Relaxed surfaces of BaF2 (Pnma)

Miller indices refer to the conventional cell with roughly a = 6.7 Å, b = 4.0 Å, c = 7.9 Å. A slab's termination, or an adsorbate's site, needn't be the most stable one. Unless it was free, the lattice is the bulk crystal's, which may come from another functional.

A (011) slab (12 Ba and 24 F atoms), relaxed in r2SCAN:
36
Lattice="6.6931 0 0 0 8.9 0 0 0 26.024" pbc="T T F"
F 2.808 0.163 8.24
F 0.538 4.613 8.24
F 5.682 2.035 8.73
F 4.358 6.485 8.73
Ba 1.54 2.252 9.03
Ba 1.806 6.702 9.03
Ba 5.181 4.323 9.846
Ba 4.859 8.773 9.846
F 2.595 4.424 10.046
F 0.751 8.874 10.046
F 3.369 1.687 11.028
F 6.671 6.137 11.028
F 0.238 2.817 11.452
F 3.108 7.267 11.452
F 5.657 0.086 12.33
F 4.382 4.536 12.33
Ba 1.581 0.321 12.538
Ba 1.765 4.771 12.538
Ba 4.928 2.294 13.486
Ba 5.112 6.744 13.486
F 2.311 2.529 13.694
F 1.036 6.979 13.694
F 6.455 4.248 14.572
F 3.585 8.698 14.572
F 0.022 0.928 14.996
F 3.324 5.378 14.996
F 4.098 2.641 15.978
F 5.942 7.091 15.978
Ba 1.512 2.741 16.178
Ba 1.834 7.191 16.178
Ba 4.887 0.363 16.994
Ba 5.153 4.813 16.994
F 2.335 0.58 17.294
F 1.011 5.03 17.294
F 6.155 2.452 17.784
F 3.885 6.902 17.784

A (001) slab (8 Ba and 16 F atoms), relaxed in r2SCAN:
24
Lattice="4.0417 0 0 0 6.6931 0 0 0 30.3845" pbc="T T F"
F 1.01 3.487 8.078
Ba 3.031 4.973 8.485
F 3.031 0.846 8.644
F 1.01 5.764 9.852
Ba 1.01 1.674 10.068
F 3.031 3.544 10.623
F 3.031 0.135 11.877
Ba 1.01 4.999 12.342
F 1.01 2.354 12.603
F 3.031 4.265 13.791
Ba 3.031 1.648 14.094
F 1.01 6.476 14.576
F 1.01 3.129 15.808
Ba 3.031 4.994 16.29
F 3.031 0.918 16.593
F 1.01 5.7 17.782
Ba 1.01 1.653 18.043
F 3.031 3.481 18.508
F 3.031 0.198 19.762
Ba 1.01 5.02 20.317
F 1.01 2.417 20.532
F 3.031 4.193 21.741
Ba 3.031 1.627 21.9
F 1.01 0.14 22.307

A (100) slab (8 Ba and 16 F atoms), relaxed in r2SCAN:
24
Lattice="4.0417 0 0 0 7.9294 0 0 0 28.779" pbc="T T F"
F 3.031 6.49 8.334
F 3.031 3.339 8.569
Ba 1.01 4.976 9.225
Ba 3.031 0.924 9.472
F 1.01 7.48 10.153
F 1.01 2.596 10.756
F 3.031 5.328 11.269
F 3.031 0.568 12.03
Ba 3.031 3.082 12.696
Ba 1.01 6.991 12.736
F 1.01 4.501 13.459
F 1.01 1.354 14.184
F 3.031 6.575 14.595
F 3.031 3.428 15.32
Ba 3.031 0.938 16.043
Ba 1.01 4.847 16.083
F 1.01 7.362 16.749
F 1.01 2.601 17.51
F 3.031 5.333 18.023
F 3.031 0.449 18.626
Ba 1.01 7.005 19.307
Ba 3.031 2.953 19.554
F 1.01 4.59 20.21
F 1.01 1.44 20.445

A (111) slab (16 Ba and 32 F atoms), relaxed in r2SCAN:
48
Lattice="7.8187 0 0 2.0892 8.6513 0 0 0 28.7298" pbc="T T F"
F 1.635 6.458 8.384
F 0.741 1.857 8.52
F 2.8 3.893 8.795
Ba 8.139 4.311 9.209
Ba 6.833 0.126 9.25
F 5.604 2.351 9.685
F 6.401 7.98 9.791
Ba 2.984 1.637 10.003
Ba 3.825 5.852 10.022
F 3.352 8.34 10.526
F 6.227 5.081 10.807
F 9.151 5.874 11.105
F 0.712 2.798 11.454
F 3.616 3.726 11.462
F 6.495 0.398 11.786
Ba 5.908 2.893 12.349
Ba 6.925 7.112 12.366
F 3.509 0.846 12.608
F 4.248 6.435 12.881
Ba 0.888 0.126 13.131
Ba 1.952 4.486 13.28
F 9.156 6.941 13.86
F 7.113 4.615 13.966
F 4.274 3.626 14.269
F 1.456 2.259 14.461
F 6.435 1.269 14.764
F 6.482 7.594 14.87
Ba 3.778 1.398 15.45
Ba 4.841 5.758 15.599
F 3.571 8.101 15.849
F 2.221 5.038 16.122
Ba 7.64 2.992 16.38
Ba 8.712 7.423 16.364
F 7.053 5.486 16.944
F 2.114 2.158 17.268
F 5.018 3.086 17.275
F 4.397 0.01 17.624
F 7.321 0.803 17.923
F 4.467 6.195 18.204
Ba 1.904 0.032 18.707
Ba 2.745 4.248 18.727
F 9.237 6.556 18.938
F 7.945 3.534 19.045
Ba 5.409 1.573 19.521
Ba 6.716 5.758 19.48
F 2.93 1.991 19.935
F 4.988 4.027 20.21
F 6.184 8.077 20.346

A (102) slab (32 Ba and 64 F atoms), relaxed in r2SCAN:
96
Lattice="8.0833 0 0 0 15.5585 0 0 0 29.4716" pbc="T T F"
F 1.004 4.306 8.634
F 5.046 4.306 8.633
F 1.006 9.234 8.596
F 5.048 9.234 8.596
F 1.007 0.97 9.046
F 5.048 0.97 9.047
F 1.005 12.616 8.99
F 5.046 12.616 8.99
Ba 3.024 2.922 9.539
Ba 7.066 2.923 9.539
Ba 3.027 10.623 9.495
Ba 7.068 10.623 9.495
Ba 1.007 6.768 9.74
Ba 5.048 6.768 9.74
Ba 3.031 14.544 9.766
Ba 7.073 14.543 9.766
F 7.07 8.199 10.45
F 3.028 5.334 10.516
F 7.069 5.335 10.516
F 3.028 8.199 10.45
F 3.029 12.436 11.284
F 7.071 12.436 11.284
F 1.01 14.555 11.341
F 5.052 14.555 11.341
F 3.031 1.118 11.361
F 7.072 1.118 11.36
F 1.008 10.099 11.697
F 5.05 10.099 11.697
F 1.011 3.378 11.768
F 5.053 3.377 11.768
F 1.007 6.836 12.4
F 5.049 6.836 12.399
Ba 1.01 0.956 13.012
Ba 5.052 0.956 13.012
Ba 3.028 8.734 12.995
Ba 7.07 8.734 12.995
Ba 1.009 12.546 13.033
Ba 5.05 12.546 13.033
Ba 3.032 4.782 13.087
Ba 7.073 4.782 13.087
F 3.032 14.498 13.713
F 7.073 14.498 13.713
F 3.03 11.12 13.928
F 7.071 11.12 13.928
F 3.032 2.407 14.394
F 7.074 2.407 14.394
F 1.011 4.668 14.722
F 5.053 4.667 14.722
F 3.031 6.85 14.749
F 7.072 6.85 14.749
F 1.01 9.111 15.078
F 5.051 9.11 15.078
F 1.012 0.397 15.543
F 5.054 0.397 15.543
F 1.01 12.578 15.758
F 5.051 12.578 15.758
Ba 1.01 6.735 16.384
Ba 5.051 6.735 16.384
Ba 3.033 14.53 16.438
Ba 7.075 14.53 16.438
Ba 1.013 2.783 16.477
Ba 5.055 2.783 16.477
Ba 3.032 10.561 16.459
Ba 7.073 10.561 16.459
F 3.034 4.681 17.072
F 7.076 4.681 17.072
F 3.03 8.14 17.703
F 7.072 8.14 17.703
F 3.034 1.419 17.774
F 7.075 1.419 17.774
F 1.011 10.399 18.111
F 5.053 10.399 18.111
F 3.032 12.521 18.131
F 7.073 12.521 18.131
F 1.012 14.639 18.187
F 5.054 14.639 18.187
F 1.014 3.318 19.022
F 5.056 3.318 19.022
F 1.014 6.183 18.955
F 5.056 6.183 18.955
Ba 3.035 4.749 19.732
Ba 7.077 4.749 19.732
Ba 1.01 12.532 19.705
Ba 5.052 12.532 19.705
Ba 1.018 8.595 19.932
Ba 5.059 8.595 19.933
Ba 1.015 0.894 19.977
Ba 5.056 0.894 19.976
F 3.035 10.547 20.425
F 7.077 10.547 20.425
F 3.037 14.459 20.481
F 7.079 14.46 20.481
F 3.038 7.212 20.838
F 7.079 7.212 20.838
F 3.035 2.284 20.876
F 7.077 2.284 20.876
